Crystal record: Cs2ZnF4 (I4/mmm)

This crystal was built from Fr2ZnF4 (I4/mmm; itself a constructed crystal) by replacing Fr by Cs.

Our DFT code relaxed the cell in r2SCAN, with our DFT code's soft PAW datasets, plane waves to 500 eV, Gaussian smearing of 0.02 eV. A copy was also relaxed with the hybrid HSE06 (our DFT code) and PBEsol (our DFT code).

Computing times, on virtual CPUs of a shared AMD EPYC server
Method | k-points | One run
r2SCAN (our DFT code) | 6×6×6 | 30 s on 1 CPU
PBEsol (our DFT code) | 6×6×6 | 25 s on 1 CPU
SCAN+rVV10 (VASP) | 6×6×6 | not given
r2SCAN+D4+SOC (our DFT code) | 6×6×6 | 52 s on 1 CPU
HSE06 (our DFT code) | 4×4×4 | 54 s on 1 CPU
HSEsol+SOC (our DFT code) | 4×4×4 | 3.2 min on 8 CPUs
One run is the wall time to compute the 7-atom cell from scratch, at fixed geometry with those k-points, plus any analysis of its bands, orbitals and charges, which differs between methods. Semilocal runs correct the energies, forces and stresses of HSE06 (our DFT code) and HSEsol+SOC (our DFT code) for a coarse k-mesh, and a single run's time leaves them out.

The HSE06 k-mesh is coarse, which can put its gap about 0.05 eV off.

The crystal is tetragonal (I4/mmm). Its primitive cell in JSON:
{"lattice_angstrom": [[0.0, -4.2672, 0.0], [-4.2672, 0.0, 0.0], [2.1336, -2.1336, -7.2607]], "species": ["F", "F", "F", "F", "Zn", "Cs", "Cs"], "fractional": [[0.5, 0.0, 0.0], [0.0, 0.5, 0.0], [0.1357, 0.8643, 0.7286], [0.8643, 0.1357, 0.2714], [0.0, 0.0, 0.0], [0.353, 0.647, 0.294], [0.647, 0.353, 0.706]]}

Zn has 6 F at 1.97 to 2.13 Å.

Band gap (eV): r2SCAN gives 5.41, HSE06 gives 6.84, PBEsol gives 4.59
Formation energy (eV/atom): r2SCAN gives −2.840, HSE06 gives −2.691, PBEsol gives −2.596
Volume per atom (Å³): r2SCAN gives 18.89, HSE06 gives 19.39, PBEsol gives 18.61
Mean static permittivity: r2SCAN gives 7.9, PBEsol gives 8.9
Bulk modulus (GPa): HSE06 gives 29, PBEsol gives 33
Harmonic-mean electron mass (m_e): r2SCAN gives 0.461, HSE06 gives 0.447, PBEsol gives 0.452

In r2SCAN the gap is indirect; the valence edge is mainly F p and Zn d.

At 0 K, r2SCAN finds no imaginary vibration at the zone centre.